Relaxed surfaces of Fe3B3GdBaF (P4/nmm)

Miller indices refer to the conventional cell with roughly a = 3.6 Å, c = 19.1 Å. A slab's termination, or an adsorbate's site, needn't be the most stable one. Unless it was free, the lattice is the bulk crystal's, which may come from another functional.

A (001) slab (12 B, 4 Ba, 4 F, 12 Fe and 4 Gd atoms, net moment 17.7 μB), relaxed in r2SCAN with the first 20 atoms held:
36
Lattice="5.1627 0 0 0 5.1627 0 0 0 34.7766" pbc="T T F"
B 3.872 0 13.806
B 1.291 2.581 13.806
Fe 0 1.291 14.511
Fe 2.581 1.291 14.511
Fe 0 3.872 14.511
Fe 2.581 3.872 14.511
B 1.291 0 15.306
B 3.872 2.581 15.306
Gd 3.872 0 16.871
Gd 1.291 2.581 16.871
B 1.291 0 18.452
B 3.872 2.581 18.452
Fe 0 1.291 19.256
Fe 2.581 1.291 19.256
Fe 0 3.872 19.256
Fe 2.581 3.872 19.256
B 3.872 0 20.06
B 1.291 2.581 20.06
Gd 1.291 0 21.641
Gd 3.872 2.581 21.641
Ba 3.872 0 8.192
F 1.291 0 8.777
F 3.872 2.581 8.777
F 3.872 0 10.698
F 1.291 2.581 10.868
Ba 1.291 0 11.566
Ba 3.872 2.581 11.566
B 3.872 0 23.16
B 1.291 2.581 23.239
Fe 2.595 1.277 23.994
Fe 5.149 1.277 23.994
Fe 2.595 3.885 23.994
Fe 5.149 3.885 23.994
B 1.291 0 24.698
B 3.872 2.581 24.698
Ba 1.291 2.581 26.599

A (103) slab (24 B, 8 Ba, 8 F, 24 Fe and 8 Gd atoms, net moment 22 μB), relaxed in r2SCAN:
72
Lattice="3.6506 0 0 0 21.9101 0 0 0 28.4479" pbc="T T F"
Fe 0.913 10.769 7.956
F 2.738 3.886 8.287
B 2.738 11.389 8.435
Gd 2.738 18.811 8.655
B 0.913 9.044 8.954
Ba 0.913 2.385 9.201
Fe 2.738 15.938 9.239
Ba 2.738 6.478 9.335
Fe 2.738 9.734 9.346
B 0.913 17.034 9.741
Fe 0.913 20.709 9.926
B 2.738 21.432 9.856
B 2.738 14.165 10.188
F 0.913 4.732 10.526
Gd 0.913 12.022 10.541
Fe 0.913 15.015 10.554
B 0.913 18.732 10.637
Fe 0.913 8.957 10.884
F 2.738 2.359 11.245
Fe 2.738 19.887 11.195
B 2.738 9.724 11.343
Gd 2.738 17.035 11.828
B 0.913 7.418 12.089
Fe 2.738 14.099 12.145
Fe 2.738 8.051 12.438
Ba 0.913 0.656 12.514
Ba 2.738 4.707 12.637
B 0.913 14.953 12.569
Fe 0.913 19.23 12.726
B 2.738 12.249 12.921
B 2.738 19.885 13.184
Fe 0.913 13.161 13.496
Gd 0.913 10.18 13.589
F 0.913 2.995 13.825
Fe 0.913 7.177 14.035
B 0.913 17.665 14.04
B 2.738 7.908 14.408
Fe 2.738 18.396 14.413
F 2.738 0.668 14.622
Gd 2.738 15.393 14.859
Fe 2.738 12.412 14.952
B 0.913 5.688 15.264
B 0.913 13.324 15.527
Fe 2.738 6.343 15.722
Ba 0.913 20.866 15.811
Ba 2.738 3.007 15.934
B 2.738 10.62 15.879
Fe 0.913 17.522 16.01
Fe 0.913 11.474 16.303
B 2.738 18.155 16.359
Gd 0.913 8.538 16.62
B 0.913 15.849 17.105
F 0.913 1.304 17.203
Fe 0.913 5.686 17.252
Fe 2.738 16.616 17.563
B 2.738 6.841 17.811
Fe 2.738 10.558 17.894
Gd 2.738 13.551 17.907
F 2.738 20.841 17.922
B 0.913 11.408 18.26
Fe 2.738 4.864 18.522
B 0.913 4.141 18.592
B 2.738 8.539 18.707
Fe 0.913 15.839 19.102
Ba 0.913 19.095 19.113
Ba 2.738 1.278 19.247
Fe 0.913 9.635 19.209
B 2.738 16.529 19.494
Gd 0.913 6.762 19.793
B 0.913 14.184 20.013
F 0.913 21.687 20.161
Fe 2.738 14.804 20.492

A (112) slab (30 B, 10 Ba, 10 F, 30 Fe and 10 Gd atoms, net moment 32 μB), relaxed in r2SCAN:
90
Lattice="5.1627 0 0 0 19.6664 0 0 0 28.254" pbc="T T F"
B 2.553 4.916 8.246
Fe 0.897 18.743 8.198
Ba 5.15 7.027 8.274
Gd 2.636 16.409 8.445
B 0.03 15.476 8.618
F 2.575 8.015 8.778
B 0.007 17.108 9.048
Ba 2.587 10.691 9.116
Fe 3.945 13.881 9.144
Fe 1.249 3.967 9.202
Fe 3.853 3.971 9.206
F 5.16 9.527 9.215
Fe 1.247 13.894 9.151
B 2.548 19.276 9.369
Gd 5.081 1.335 9.738
B 0.019 12.653 10.112
B 2.55 2.828 10.205
Fe 3.9 18.27 10.33
Fe 1.254 18.236 10.418
B 5.139 4.301 10.647
B 2.604 14.241 10.618
Ba 2.57 6.45 11.018
F 5.154 7.255 11.234
Gd 0.019 15.628 11.202
B 2.61 17.129 11.425
Fe 1.269 3.241 11.648
Fe 3.848 3.239 11.647
Fe 1.318 12.993 11.55
Fe 3.894 12.995 11.554
F 2.586 9.031 11.758
Ba 0.008 9.87 11.882
B 5.138 18.81 11.873
Gd 2.569 0.614 12.242
B 2.607 11.979 12.618
B 5.144 2.126 12.675
Fe 1.288 17.635 12.874
Fe 3.876 17.632 12.869
B 0.025 13.399 13.025
B 2.56 3.59 13.073
Gd 2.599 14.932 13.487
Ba 5.156 5.692 13.648
F 2.578 6.587 13.902
B 0.004 16.492 13.896
Fe 1.272 2.59 14.148
Fe 3.854 2.59 14.144
Fe 1.316 12.312 14.052
Fe 3.897 12.312 14.056
F 0.009 8.315 14.299
B 2.584 18.076 14.305
Ba 2.594 9.21 14.552
Gd 5.151 19.637 14.713
B 0.028 11.312 15.127
B 2.563 1.504 15.175
Fe 1.3 16.933 15.326
Fe 3.874 16.936 15.331
B 2.607 12.776 15.525
B 5.144 2.924 15.582
Gd 0.019 14.288 15.959
Ba 2.58 5.032 16.318
B 2.612 15.759 16.328
F 0.001 5.869 16.445
Fe 3.857 1.907 16.646
Fe 1.319 11.661 16.552
Fe 3.903 11.663 16.553
Fe 1.27 1.91 16.65
B 5.141 17.438 16.774
F 2.597 7.646 16.965
Gd 2.569 18.94 16.999
Ba 0.018 8.451 17.183
B 5.146 0.663 17.583
B 2.612 10.602 17.554
Fe 1.333 16.333 17.783
Fe 3.85 16.299 17.871
B 0.038 12.074 17.996
B 2.569 2.248 18.089
Gd 2.67 13.566 18.463
B 0.04 15.295 18.834
F 2.59 5.374 18.985
Fe 1.339 10.935 18.999
Fe 3.897 10.931 18.995
Fe 1.34 1.007 19.05
Fe 3.806 1.021 19.057
Ba 0.001 4.211 19.083
B 2.581 17.46 19.152
F 0.012 6.886 19.422
B 2.558 19.093 19.582
Gd 5.114 18.158 19.757
Ba 2.601 7.875 19.926
B 0.035 9.985 19.954
Fe 1.693 15.826 20.003
